Relaxed structures from a DFT study of the etch step CH3Cl(g) → CH3 (on 1 O) + Cl (on 1 Sn) (CH3Cl breaking its C-Cl bond) on bare rutile SnO2(110)

They can include metastable forms, forms that only their symmetry keeps from distorting, and reference structures, such as a clean host or a free molecule. Many lattices were held, and may come from another functional. Learned potentials proposed many of the starting structures, and made any amorphous part.

A slab (1 C, 1 Cl, 3 H, 96 O and 48 Sn atoms), relaxed in r2SCAN+rVV10 with the first 72 atoms held:
149
Lattice="11.7086 0 0 4.0184 10.9974 0 0 0 27.5" pbc="T T F"
O 7.163 0.916 6
O 9.784 2.749 6
O 12.405 4.582 6
O 3.318 6.415 6
O 5.939 8.248 6
O 8.56 10.081 6
Sn 5.852 0 7.164
Sn 8.473 1.833 7.164
Sn 11.095 3.666 7.164
Sn 13.716 5.498 7.164
Sn 4.628 7.331 7.164
Sn 7.25 9.164 7.164
O 9.682 0.104 7.285
O 4.644 1.728 7.286
O 12.303 1.937 7.285
O 7.265 3.561 7.286
O 3.216 3.77 7.285
O 9.886 5.394 7.286
O 5.837 5.603 7.285
O 12.507 7.226 7.286
O 8.458 7.436 7.285
O 3.42 9.059 7.286
O 11.079 9.269 7.285
O 6.041 10.892 7.286
Sn 11.706 0 7.57
Sn 2.619 1.833 7.57
Sn 5.24 3.666 7.57
Sn 7.861 5.498 7.57
Sn 10.482 7.331 7.57
Sn 13.104 9.164 7.57
O 7.163 0.916 8.616
O 9.784 2.749 8.616
O 12.405 4.582 8.616
O 3.318 6.415 8.616
O 5.939 8.248 8.616
O 8.56 10.08 8.616
O 11.706 0 9.556
O 2.619 1.833 9.556
O 5.24 3.666 9.556
O 7.861 5.499 9.556
O 10.482 7.332 9.556
O 13.103 9.165 9.556
Sn 7.163 0.916 10.634
Sn 9.784 2.749 10.634
Sn 12.405 4.582 10.634
Sn 3.317 6.415 10.634
Sn 5.939 8.248 10.634
Sn 8.56 10.081 10.634
O 9.226 0.756 10.745
O 5.099 1.077 10.744
O 11.847 2.589 10.745
O 7.72 2.91 10.744
O 2.76 4.421 10.745
O 10.341 4.743 10.744
O 5.381 6.254 10.745
O 12.962 6.576 10.744
O 8.002 8.087 10.745
O 3.875 8.409 10.744
O 10.623 9.92 10.745
O 6.496 10.242 10.744
Sn 1.308 0.916 10.898
Sn 3.929 2.749 10.898
Sn 6.551 4.582 10.898
Sn 9.172 6.415 10.898
Sn 11.793 8.248 10.898
Sn 14.414 10.081 10.898
O 11.706 0 12.166
O 2.619 1.833 12.166
O 5.24 3.666 12.166
O 7.861 5.498 12.166
O 10.482 7.331 12.166
O 13.104 9.164 12.166
O 7.169 0.935 12.723
O 9.778 2.758 12.735
O 12.386 4.583 12.723
O 3.312 6.425 12.717
O 5.932 8.257 12.72
O 8.552 10.09 12.717
Sn 5.853 0.007 13.976
Sn 8.478 1.845 14.023
Sn 11.081 3.665 14.022
Sn 13.709 5.5 13.976
Sn 4.623 7.337 13.99
Sn 7.246 9.171 13.989
O 9.641 0.162 14.143
O 12.263 1.996 14.142
O 3.173 3.83 14.125
O 5.791 5.665 14.129
O 8.416 7.501 14.129
O 11.037 9.33 14.125
Sn 11.701 0.008 14.249
O 4.68 1.677 14.155
O 7.299 3.514 14.168
O 9.919 5.346 14.168
O 12.543 7.175 14.155
O 3.455 9.008 14.156
O 6.078 10.842 14.156
Sn 2.616 1.841 14.252
Sn 5.234 3.673 14.254
Sn 7.854 5.509 14.253
Sn 10.478 7.34 14.254
Sn 13.098 9.17 14.252
O 7.16 0.895 15.328
O 12.427 4.578 15.326
O 3.319 6.41 15.33
O 5.941 8.245 15.334
O 8.565 10.078 15.33
O 9.793 2.736 15.387
O 11.697 0.015 16.273
O 2.611 1.856 16.278
O 5.197 3.705 16.277
O 7.819 5.561 16.274
O 10.462 7.388 16.277
O 13.086 9.182 16.278
Sn 7.153 0.922 17.31
Sn 12.406 4.595 17.308
Sn 3.317 6.422 17.315
Sn 5.933 8.259 17.318
Sn 8.556 10.085 17.315
Sn 9.766 2.778 17.42
O 7.713 2.865 17.491
O 10.388 4.737 17.488
O 9.166 0.816 17.644
O 5.124 1.03 17.598
O 11.815 2.668 17.642
O 2.717 4.491 17.642
O 13.001 6.538 17.597
O 3.906 8.366 17.591
O 10.575 9.986 17.644
O 6.528 10.2 17.591
Sn 1.303 0.933 17.708
Sn 3.922 2.759 17.744
Sn 6.542 4.587 17.715
O 5.34 6.325 17.653
Sn 9.173 6.426 17.714
O 7.953 8.153 17.654
Sn 11.789 8.26 17.745
Sn 14.403 10.093 17.708
O 2.609 1.829 18.911
O 5.248 3.664 18.909
O 7.91 5.433 18.888
O 10.484 7.323 18.909
O 13.114 9.173 18.911
O 4.022 10.993 18.889
Cl 9.547 3.117 20.094
H 10.039 0.849 20.626
H 11.504 1.871 20.631
C 10.463 1.8 20.932
H 10.323 1.996 21.992

A slab (1 C, 1 Cl, 3 H, 96 O and 48 Sn atoms), relaxed in r2SCAN+rVV10 with the first 72 atoms held:
149
Lattice="11.7086 0 0 4.0184 10.9974 0 0 0 27.5" pbc="T T F"
O 7.163 0.916 6
O 9.784 2.749 6
O 12.405 4.582 6
O 3.318 6.415 6
O 5.939 8.248 6
O 8.56 10.081 6
Sn 5.852 0 7.164
Sn 8.473 1.833 7.164
Sn 11.095 3.666 7.164
Sn 13.716 5.498 7.164
Sn 4.628 7.331 7.164
Sn 7.25 9.164 7.164
O 9.682 0.104 7.285
O 4.644 1.728 7.286
O 12.303 1.937 7.285
O 7.265 3.561 7.286
O 3.216 3.77 7.285
O 9.886 5.394 7.286
O 5.837 5.603 7.285
O 12.507 7.226 7.286
O 8.458 7.436 7.285
O 3.42 9.059 7.286
O 11.079 9.269 7.285
O 6.041 10.892 7.286
Sn 11.706 0 7.57
Sn 2.619 1.833 7.57
Sn 5.24 3.666 7.57
Sn 7.861 5.498 7.57
Sn 10.482 7.331 7.57
Sn 13.104 9.164 7.57
O 7.163 0.916 8.616
O 9.784 2.749 8.616
O 12.405 4.582 8.616
O 3.318 6.415 8.616
O 5.939 8.248 8.616
O 8.56 10.08 8.616
O 11.706 0 9.556
O 2.619 1.833 9.556
O 5.24 3.666 9.556
O 7.861 5.499 9.556
O 10.482 7.332 9.556
O 13.103 9.165 9.556
Sn 7.163 0.916 10.634
Sn 9.784 2.749 10.634
Sn 12.405 4.582 10.634
Sn 3.317 6.415 10.634
Sn 5.939 8.248 10.634
Sn 8.56 10.081 10.634
O 9.226 0.756 10.745
O 5.099 1.077 10.744
O 11.847 2.589 10.745
O 7.72 2.91 10.744
O 2.76 4.421 10.745
O 10.341 4.743 10.744
O 5.381 6.254 10.745
O 12.962 6.576 10.744
O 8.002 8.087 10.745
O 3.875 8.409 10.744
O 10.623 9.92 10.745
O 6.496 10.242 10.744
Sn 1.308 0.916 10.898
Sn 3.929 2.749 10.898
Sn 6.551 4.582 10.898
Sn 9.172 6.415 10.898
Sn 11.793 8.248 10.898
Sn 14.414 10.081 10.898
O 11.706 0 12.166
O 2.619 1.833 12.166
O 5.24 3.666 12.166
O 7.861 5.498 12.166
O 10.482 7.331 12.166
O 13.104 9.164 12.166
O 7.195 0.926 12.726
O 12.384 4.554 12.726
O 3.313 6.427 12.715
O 5.931 8.258 12.721
O 8.549 10.089 12.715
O 9.79 2.739 12.751
Sn 5.859 0.007 13.964
Sn 13.706 5.494 13.965
Sn 4.626 7.33 13.991
Sn 7.25 9.166 13.991
O 4.686 1.676 14.121
Sn 8.49 1.848 14.062
Sn 11.073 3.655 14.062
O 3.179 3.83 14.127
O 5.792 5.663 14.135
O 12.541 7.169 14.121
O 8.416 7.498 14.135
O 11.035 9.323 14.126
O 9.652 0.151 14.188
Sn 2.629 1.839 14.23
O 12.269 1.981 14.188
O 7.299 3.513 14.157
O 9.919 5.345 14.157
O 3.46 9.009 14.166
Sn 13.093 9.157 14.23
O 6.074 10.837 14.166
Sn 11.705 0.001 14.253
Sn 5.241 3.668 14.257
Sn 7.859 5.501 14.257
Sn 10.479 7.332 14.257
O 7.135 0.897 15.321
O 12.432 4.601 15.321
O 3.309 6.422 15.329
O 5.936 8.252 15.333
O 8.556 10.091 15.329
O 9.783 2.75 15.436
O 2.692 1.828 16.247
O 13.083 9.093 16.247
O 5.209 3.69 16.281
O 7.825 5.55 16.275
O 10.47 7.368 16.281
O 4.042 10.96 16.32
Sn 7.155 0.914 17.305
Sn 12.41 4.588 17.305
Sn 3.314 6.42 17.316
Sn 5.949 8.233 17.312
Sn 8.556 10.086 17.315
O 9.173 0.75 17.468
O 11.87 2.636 17.47
O 7.702 2.839 17.494
Sn 9.779 2.755 17.549
O 10.413 4.735 17.496
Sn 1.361 0.971 17.603
O 5.125 1.018 17.627
O 2.724 4.479 17.618
O 5.329 6.314 17.628
O 13.008 6.531 17.628
O 7.964 8.157 17.628
O 3.917 8.38 17.63
O 10.582 9.974 17.618
Sn 14.344 10.049 17.603
O 6.508 10.191 17.63
Sn 6.557 4.569 17.725
Sn 9.182 6.405 17.726
Sn 3.944 2.764 17.755
Sn 11.774 8.239 17.755
O 11.682 0.032 18.861
O 2.604 1.814 18.891
O 5.24 3.685 18.922
O 7.858 5.502 18.889
O 10.464 7.338 18.923
O 13.126 9.172 18.891
Cl 9.814 2.699 19.914
C 4.084 10.893 20.293
H 4.693 10.02 20.544
H 0.521 0.798 20.701
H 14.786 10.773 20.697

A slab (1 C, 1 Cl, 3 H, 96 O and 48 Sn atoms), relaxed in r2SCAN+rVV10 with the first 72 atoms held:
149
Lattice="11.7086 0 0 4.0184 10.9974 0 0 0 27.5" pbc="T T F"
O 7.163 0.916 6
O 9.784 2.749 6
O 12.405 4.582 6
O 3.318 6.415 6
O 5.939 8.248 6
O 8.56 10.081 6
Sn 5.852 0 7.164
Sn 8.473 1.833 7.164
Sn 11.095 3.666 7.164
Sn 13.716 5.498 7.164
Sn 4.628 7.331 7.164
Sn 7.25 9.164 7.164
O 9.682 0.104 7.285
O 4.644 1.728 7.286
O 12.303 1.937 7.285
O 7.265 3.561 7.286
O 3.216 3.77 7.285
O 9.886 5.394 7.286
O 5.837 5.603 7.285
O 12.507 7.226 7.286
O 8.458 7.436 7.285
O 3.42 9.059 7.286
O 11.079 9.269 7.285
O 6.041 10.892 7.286
Sn 11.706 0 7.57
Sn 2.619 1.833 7.57
Sn 5.24 3.666 7.57
Sn 7.861 5.498 7.57
Sn 10.482 7.331 7.57
Sn 13.104 9.164 7.57
O 7.163 0.916 8.616
O 9.784 2.749 8.616
O 12.405 4.582 8.616
O 3.318 6.415 8.616
O 5.939 8.248 8.616
O 8.56 10.08 8.616
O 11.706 0 9.556
O 2.619 1.833 9.556
O 5.24 3.666 9.556
O 7.861 5.499 9.556
O 10.482 7.332 9.556
O 13.103 9.165 9.556
Sn 7.163 0.916 10.634
Sn 9.784 2.749 10.634
Sn 12.405 4.582 10.634
Sn 3.317 6.415 10.634
Sn 5.939 8.248 10.634
Sn 8.56 10.081 10.634
O 9.226 0.756 10.745
O 5.099 1.077 10.744
O 11.847 2.589 10.745
O 7.72 2.91 10.744
O 2.76 4.421 10.745
O 10.341 4.743 10.744
O 5.381 6.254 10.745
O 12.962 6.576 10.744
O 8.002 8.087 10.745
O 3.875 8.409 10.744
O 10.623 9.92 10.745
O 6.496 10.242 10.744
Sn 1.308 0.916 10.898
Sn 3.929 2.749 10.898
Sn 6.551 4.582 10.898
Sn 9.172 6.415 10.898
Sn 11.793 8.248 10.898
Sn 14.414 10.081 10.898
O 11.706 0 12.166
O 2.619 1.833 12.166
O 5.24 3.666 12.166
O 7.861 5.498 12.166
O 10.482 7.331 12.166
O 13.104 9.164 12.166
O 7.177 0.923 12.724
O 9.784 2.747 12.735
O 12.394 4.571 12.722
O 3.322 6.413 12.716
O 5.942 8.245 12.72
O 8.562 10.077 12.717
Sn 5.856 0.003 13.977
Sn 8.482 1.839 14.024
Sn 11.085 3.658 14.021
Sn 13.712 5.498 13.973
Sn 4.628 7.332 13.99
Sn 7.251 9.165 13.989
O 4.684 1.673 14.132
O 7.302 3.509 14.149
O 3.175 3.827 14.147
O 9.923 5.341 14.15
O 5.797 5.661 14.149
O 12.547 7.173 14.133
O 3.459 9.002 14.136
O 11.04 9.326 14.147
O 6.083 10.836 14.136
O 9.645 0.159 14.161
O 12.267 1.991 14.16
O 8.42 7.494 14.151
Sn 2.622 1.831 14.253
Sn 5.239 3.665 14.251
Sn 7.862 5.498 14.25
Sn 10.485 7.332 14.25
Sn 13.104 9.164 14.254
Sn 4.019 10.994 14.254
O 7.146 0.916 15.33
O 12.407 4.607 15.322
O 3.312 6.42 15.329
O 5.937 8.254 15.334
O 8.559 10.088 15.331
O 9.777 2.761 15.388
O 2.652 1.809 16.277
O 5.235 3.662 16.275
O 7.859 5.507 16.275
O 10.492 7.334 16.277
O 13.112 9.137 16.279
O 4.043 10.958 16.276
Sn 7.159 0.918 17.313
Sn 12.413 4.59 17.3
Sn 3.32 6.421 17.314
Sn 5.94 8.251 17.318
Sn 8.557 10.088 17.316
Sn 9.795 2.742 17.422
O 11.85 2.649 17.497
O 9.174 0.784 17.55
O 5.137 1.022 17.635
O 7.743 2.852 17.598
O 2.729 4.482 17.601
O 10.399 4.703 17.628
O 5.347 6.311 17.6
O 13.007 6.524 17.632
O 7.967 8.144 17.603
O 3.919 8.355 17.64
O 10.582 9.972 17.608
O 6.534 10.186 17.641
Sn 1.309 0.925 17.72
Sn 3.929 2.751 17.739
Sn 6.548 4.576 17.71
Sn 9.178 6.419 17.703
Sn 11.793 8.249 17.742
Sn 14.409 10.081 17.721
O 11.669 0.054 18.894
O 2.606 1.847 18.909
O 5.238 3.682 18.906
O 7.856 5.509 18.889
O 10.475 7.326 18.91
O 13.104 9.17 18.911
Cl 9.979 2.513 20.1
H 8.903 4.619 20.381
H 10.678 4.711 20.677
C 9.766 4.148 20.854
H 9.617 3.947 21.912

A slab (1 C, 1 Cl, 3 H, 96 O and 48 Sn atoms), relaxed in r2SCAN+rVV10 with the first 72 atoms held:
149
Lattice="11.7086 0 0 4.0184 10.9974 0 0 0 27.5" pbc="T T F"
O 7.163 0.916 6
O 9.784 2.749 6
O 12.405 4.582 6
O 3.318 6.415 6
O 5.939 8.248 6
O 8.56 10.081 6
Sn 5.852 0 7.164
Sn 8.473 1.833 7.164
Sn 11.095 3.666 7.164
Sn 13.716 5.498 7.164
Sn 4.628 7.331 7.164
Sn 7.25 9.164 7.164
O 9.682 0.104 7.285
O 4.644 1.728 7.286
O 12.303 1.937 7.285
O 7.265 3.561 7.286
O 3.216 3.77 7.285
O 9.886 5.394 7.286
O 5.837 5.603 7.285
O 12.507 7.226 7.286
O 8.458 7.436 7.285
O 3.42 9.059 7.286
O 11.079 9.269 7.285
O 6.041 10.892 7.286
Sn 11.706 0 7.57
Sn 2.619 1.833 7.57
Sn 5.24 3.666 7.57
Sn 7.861 5.498 7.57
Sn 10.482 7.331 7.57
Sn 13.104 9.164 7.57
O 7.163 0.916 8.616
O 9.784 2.749 8.616
O 12.405 4.582 8.616
O 3.318 6.415 8.616
O 5.939 8.248 8.616
O 8.56 10.08 8.616
O 11.706 0 9.556
O 2.619 1.833 9.556
O 5.24 3.666 9.556
O 7.861 5.499 9.556
O 10.482 7.332 9.556
O 13.103 9.165 9.556
Sn 7.163 0.916 10.634
Sn 9.784 2.749 10.634
Sn 12.405 4.582 10.634
Sn 3.317 6.415 10.634
Sn 5.939 8.248 10.634
Sn 8.56 10.081 10.634
O 9.226 0.756 10.745
O 5.099 1.077 10.744
O 11.847 2.589 10.745
O 7.72 2.91 10.744
O 2.76 4.421 10.745
O 10.341 4.743 10.744
O 5.381 6.254 10.745
O 12.962 6.576 10.744
O 8.002 8.087 10.745
O 3.875 8.409 10.744
O 10.623 9.92 10.745
O 6.496 10.242 10.744
Sn 1.308 0.916 10.898
Sn 3.929 2.749 10.898
Sn 6.551 4.582 10.898
Sn 9.172 6.415 10.898
Sn 11.793 8.248 10.898
Sn 14.414 10.081 10.898
O 11.706 0 12.166
O 2.619 1.833 12.166
O 5.24 3.666 12.166
O 7.861 5.498 12.166
O 10.482 7.331 12.166
O 13.104 9.164 12.166
O 7.172 0.931 12.724
O 9.78 2.754 12.735
O 12.389 4.579 12.721
O 3.316 6.423 12.716
O 5.935 8.255 12.72
O 8.555 10.087 12.717
Sn 5.854 0.006 13.977
Sn 8.48 1.843 14.024
Sn 11.082 3.664 14.021
Sn 13.711 5.5 13.973
Sn 4.626 7.336 13.99
Sn 7.248 9.17 13.989
O 9.643 0.161 14.147
O 4.681 1.676 14.149
O 12.264 1.995 14.148
O 3.176 3.83 14.131
O 5.793 5.664 14.134
O 12.544 7.173 14.148
O 8.416 7.499 14.134
O 11.039 9.33 14.13
O 7.301 3.512 14.163
O 9.921 5.345 14.162
O 3.457 9.007 14.151
O 6.079 10.841 14.152
Sn 11.703 0.005 14.25
Sn 2.617 1.839 14.251
Sn 5.237 3.67 14.254
Sn 7.857 5.506 14.254
Sn 10.48 7.339 14.253
Sn 13.1 9.168 14.251
O 7.154 0.905 15.33
O 12.427 4.58 15.321
O 3.319 6.412 15.329
O 5.941 8.248 15.334
O 8.564 10.081 15.331
O 9.789 2.743 15.387
O 11.708 0.004 16.275
O 2.619 1.848 16.278
O 5.212 3.691 16.279
O 7.828 5.545 16.275
O 10.466 7.379 16.277
O 13.093 9.169 16.275
Sn 7.157 0.922 17.313
Sn 12.409 4.597 17.3
Sn 3.318 6.425 17.314
Sn 5.937 8.258 17.319
Sn 8.56 10.085 17.316
Sn 9.775 2.772 17.422
O 7.723 2.86 17.549
O 10.393 4.734 17.495
O 9.173 0.806 17.599
O 5.127 1.028 17.609
O 11.825 2.667 17.627
O 2.721 4.49 17.633
O 5.34 6.323 17.642
O 13.003 6.535 17.6
O 7.958 8.151 17.641
O 3.911 8.366 17.597
O 10.58 9.985 17.636
O 6.532 10.198 17.603
Sn 1.308 0.93 17.704
Sn 3.925 2.759 17.745
Sn 6.544 4.588 17.72
Sn 9.175 6.423 17.719
Sn 11.79 8.257 17.741
Sn 14.402 10.09 17.71
O -0.001 0 18.889
O 2.602 1.841 18.912
O 5.242 3.673 18.911
O 7.895 5.455 18.893
O 10.484 7.327 18.909
O 13.114 9.167 18.907
Cl 9.636 3.022 20.101
H 11.157 1.23 20.48
H 11.973 2.825 20.518
C 11.104 2.256 20.84
H 10.948 2.334 21.912

A slab (1 C, 1 Cl, 3 H, 96 O and 48 Sn atoms), relaxed in r2SCAN+rVV10 with the first 72 atoms held:
149
Lattice="11.7086 0 0 4.0184 10.9974 0 0 0 27.5" pbc="T T F"
O 7.163 0.916 6
O 9.784 2.749 6
O 12.405 4.582 6
O 3.318 6.415 6
O 5.939 8.248 6
O 8.56 10.081 6
Sn 5.852 0 7.164
Sn 8.473 1.833 7.164
Sn 11.095 3.666 7.164
Sn 13.716 5.498 7.164
Sn 4.628 7.331 7.164
Sn 7.25 9.164 7.164
O 9.682 0.104 7.285
O 4.644 1.728 7.286
O 12.303 1.937 7.285
O 7.265 3.561 7.286
O 3.216 3.77 7.285
O 9.886 5.394 7.286
O 5.837 5.603 7.285
O 12.507 7.226 7.286
O 8.458 7.436 7.285
O 3.42 9.059 7.286
O 11.079 9.269 7.285
O 6.041 10.892 7.286
Sn 11.706 0 7.57
Sn 2.619 1.833 7.57
Sn 5.24 3.666 7.57
Sn 7.861 5.498 7.57
Sn 10.482 7.331 7.57
Sn 13.104 9.164 7.57
O 7.163 0.916 8.616
O 9.784 2.749 8.616
O 12.405 4.582 8.616
O 3.318 6.415 8.616
O 5.939 8.248 8.616
O 8.56 10.08 8.616
O 11.706 0 9.556
O 2.619 1.833 9.556
O 5.24 3.666 9.556
O 7.861 5.499 9.556
O 10.482 7.332 9.556
O 13.103 9.165 9.556
Sn 7.163 0.916 10.634
Sn 9.784 2.749 10.634
Sn 12.405 4.582 10.634
Sn 3.317 6.415 10.634
Sn 5.939 8.248 10.634
Sn 8.56 10.081 10.634
O 9.226 0.756 10.745
O 5.099 1.077 10.744
O 11.847 2.589 10.745
O 7.72 2.91 10.744
O 2.76 4.421 10.745
O 10.341 4.743 10.744
O 5.381 6.254 10.745
O 12.962 6.576 10.744
O 8.002 8.087 10.745
O 3.875 8.409 10.744
O 10.623 9.92 10.745
O 6.496 10.242 10.744
Sn 1.308 0.916 10.898
Sn 3.929 2.749 10.898
Sn 6.551 4.582 10.898
Sn 9.172 6.415 10.898
Sn 11.793 8.248 10.898
Sn 14.414 10.081 10.898
O 11.706 0 12.166
O 2.619 1.833 12.166
O 5.24 3.666 12.166
O 7.861 5.498 12.166
O 10.482 7.331 12.166
O 13.104 9.164 12.166
O 7.177 0.923 12.724
O 9.784 2.747 12.736
O 12.394 4.571 12.722
O 3.321 6.413 12.716
O 5.941 8.245 12.72
O 8.561 10.077 12.717
Sn 5.856 0.002 13.976
Sn 8.483 1.839 14.025
Sn 11.086 3.657 14.021
Sn 13.712 5.497 13.974
Sn 4.629 7.331 13.99
Sn 7.251 9.164 13.99
O 4.684 1.672 14.133
O 3.175 3.826 14.146
O 5.797 5.66 14.149
O 12.547 7.172 14.133
O 8.42 7.493 14.15
O 3.459 9.001 14.137
O 11.04 9.325 14.147
O 6.083 10.835 14.137
O 9.646 0.158 14.161
O 12.267 1.99 14.16
O 7.302 3.508 14.151
O 9.924 5.34 14.15
Sn 2.622 1.831 14.254
Sn 5.239 3.664 14.251
Sn 7.862 5.498 14.25
Sn 10.486 7.331 14.251
Sn 13.104 9.163 14.254
Sn 4.019 10.994 14.255
O 7.148 0.913 15.329
O 12.408 4.604 15.324
O 3.313 6.418 15.329
O 5.937 8.253 15.335
O 8.56 10.087 15.33
O 9.78 2.758 15.389
O 2.649 1.809 16.278
O 5.232 3.663 16.275
O 7.86 5.507 16.275
O 10.492 7.331 16.277
O 13.112 9.135 16.279
O 4.041 10.96 16.276
Sn 7.16 0.914 17.312
Sn 12.414 4.586 17.304
Sn 3.321 6.417 17.314
Sn 5.941 8.249 17.319
Sn 8.559 10.084 17.315
Sn 9.795 2.739 17.424
O 11.849 2.647 17.515
O 9.174 0.782 17.556
O 5.138 1.019 17.632
O 7.742 2.85 17.584
O 2.731 4.478 17.606
O 10.4 4.7 17.632
O 5.348 6.308 17.603
O 13.007 6.52 17.632
O 7.968 8.141 17.603
O 3.919 8.352 17.637
O 10.583 9.969 17.609
O 6.536 10.183 17.639
Sn 1.311 0.921 17.722
Sn 3.932 2.748 17.742
Sn 6.549 4.574 17.71
Sn 9.179 6.416 17.704
Sn 11.795 8.246 17.744
Sn 14.411 10.078 17.721
O 11.676 0.042 18.895
O 2.611 1.841 18.91
O 5.246 3.674 18.908
O 7.859 5.503 18.89
O 10.475 7.323 18.911
O 13.106 9.167 18.912
Cl 9.912 2.496 20.107
H 8.907 4.634 20.4
H 10.687 4.666 20.688
C 9.756 4.134 20.869
H 9.608 3.937 21.927
